Relaxed structures: P63mc MgTe(11-20) on I4/mmm Sr3Ti2O7(001)

1 cell of MgTe(11-20) on 4 of Sr3Ti2O7(001), with [1-100] along [010]; the film is strained by +4.8% and −1.2% in the plane and −1.2% along its normal. The learned potential PET-MAD placed the film on the substrate, for up to three pairs of terminations. DFT then relaxed up to 6 Å on each side of the interface, with the rest of the substrate held and the rest of the film rigid, and the same atoms of each slab alone.

The interface (16 Mg, 56 O, 24 Sr, 16 Te and 16 Ti atoms), relaxed in r2SCAN+rVV10:
128
Lattice="7.7921 0 0 0 7.7921 0 0 0 50.4" pbc="T T F"
O 3.892 3.893 7.162
O 7.788 3.893 7.162
O 3.892 7.789 7.162
O 7.788 7.789 7.162
Sr 1.956 1.951 7.363
Sr 5.852 1.951 7.363
Sr 1.956 5.848 7.363
Sr 5.852 5.848 7.363
Ti 0.005 0.002 9.071
Ti 3.901 0.002 9.071
O 3.895 1.946 9.111
O 7.791 1.946 9.111
Ti 0.005 3.898 9.071
O 1.947 3.894 9.111
Ti 3.901 3.898 9.071
O 5.843 3.894 9.111
O 3.895 5.842 9.111
O 7.791 5.842 9.111
O 1.947 7.79 9.111
O 5.843 7.79 9.111
Sr 1.953 1.949 11.094
Sr 5.849 1.949 11.094
O 3.894 3.894 11.079
O 7.79 3.894 11.079
Sr 1.953 5.845 11.094
Sr 5.849 5.845 11.094
O 3.894 7.79 11.079
O 7.79 7.79 11.079
Ti 0 0 13.048
O 1.948 0 13.019
Ti 3.896 0 13.048
O 5.844 0 13.019
O 0 1.948 13.019
O 3.896 1.948 13.019
Ti 0 3.896 13.048
O 1.948 3.896 13.019
Ti 3.896 3.896 13.048
O 5.844 3.896 13.019
O 0 5.844 13.019
O 3.896 5.844 13.019
Sr 1.948 1.948 14.816
Sr 5.844 1.948 14.816
Sr 1.948 5.844 14.816
Sr 5.844 5.844 14.816
O 0 0 15.005
O 3.896 0 15.005
O 0 3.896 15.005
O 3.896 3.896 15.005
O 1.948 1.948 17.291
O 5.844 1.948 17.291
O 1.948 5.844 17.291
O 5.844 5.844 17.291
Sr 0 0 17.48
Sr 3.896 0 17.48
Sr 0 3.896 17.48
Sr 3.896 3.896 17.48
Ti 1.948 1.948 19.248
Ti 5.844 1.948 19.248
Ti 1.948 5.844 19.248
Ti 5.844 5.844 19.248
O 1.948 0 19.278
O 5.844 0 19.278
O 0 1.948 19.278
O 3.896 1.948 19.278
O 1.948 3.896 19.278
O 5.844 3.896 19.278
O 0 5.844 19.278
O 3.896 5.844 19.278
O 5.833 1.897 21.206
O 1.918 2.022 21.245
Sr 0.007 3.887 21.219
Sr 3.889 3.876 21.229
O 1.96 5.792 21.206
O 5.875 5.918 21.245
Sr 3.902 7.773 21.229
Sr 7.786 7.784 21.219
O 1.934 0.014 23.042
O 5.855 3.91 23.043
Ti 1.96 1.897 23.157
O 3.851 1.911 23.154
Ti 5.815 1.921 23.241
O 7.791 1.913 23.224
O 0.002 5.806 23.224
Ti 1.977 5.816 23.241
O 3.942 5.811 23.155
Ti 5.833 5.793 23.154
O 1.956 3.863 23.324
O 5.84 7.759 23.324
Sr 7.688 3.803 24.896
Sr 0.103 7.698 24.895
O 5.682 2.191 25.02
O 2.111 6.089 25.02
Sr 3.963 0.017 25.105
Sr 3.832 3.915 25.106
O 1.95 1.736 25.361
O 5.844 5.633 25.364
Mg 1.452 1.847 27.286
Mg 6.346 5.744 27.287
Te 6.677 0.646 27.749
Te 1.123 4.543 27.747
Te 2.707 0.72 29.549
Te 5.094 4.616 29.552
Mg 5.265 1.801 29.779
Mg 2.535 5.696 29.778
Mg 1.351 1.772 31.824
Mg 6.45 5.668 31.826
Te 6.55 0.722 31.981
Te 1.252 4.618 31.981
Te 2.604 0.775 34.146
Mg 5.202 1.819 34.145
Te 5.195 4.672 34.147
Mg 2.601 5.715 34.146
Te 6.5 0.775 36.395
Mg 1.306 1.819 36.394
Te 1.299 4.672 36.396
Mg 6.497 5.715 36.395
Te 2.604 0.775 38.644
Mg 5.202 1.819 38.643
Te 5.195 4.672 38.645
Mg 2.601 5.715 38.644
Te 6.486 0.772 40.9
Te 1.32 4.669 40.903
Mg 1.32 1.784 40.96
Mg 6.484 5.679 40.959
Mg 4.763 2.171 42.582
Mg 3.04 6.065 42.585
Te 2.494 0.856 43.286
Te 5.312 4.751 43.288

The strained slab of P63mc MgTe(11-20) alone (16 Mg and 16 Te atoms), relaxed in r2SCAN+rVV10:
32
Lattice="7.7921 0 0 0 7.7921 0 0 0 30.24" pbc="T T F"
Te 6.392 0.883 7.104
Te 1.417 4.779 7.101
Mg 0.864 2.204 7.824
Mg 6.943 6.097 7.824
Mg 5.205 1.817 9.42
Mg 2.602 5.712 9.419
Te 2.584 0.803 9.509
Te 5.226 4.699 9.509
Te 6.491 0.79 11.728
Te 1.314 4.687 11.725
Mg 1.301 1.834 11.782
Mg 6.501 5.729 11.787
Te 2.602 0.76 13.997
Mg 5.201 1.803 13.996
Te 5.194 4.656 13.998
Mg 2.6 5.699 13.997
Te 6.498 0.76 16.246
Mg 1.305 1.803 16.245
Te 1.298 4.656 16.247
Mg 6.496 5.699 16.246
Te 2.602 0.76 18.495
Mg 5.201 1.803 18.495
Te 5.194 4.656 18.496
Mg 2.6 5.699 18.495
Te 6.485 0.757 20.751
Mg 1.318 1.768 20.811
Te 1.318 4.653 20.754
Mg 6.482 5.663 20.81
Mg 4.762 2.156 22.433
Mg 3.038 6.049 22.436
Te 2.493 0.84 23.137
Te 5.311 4.736 23.14
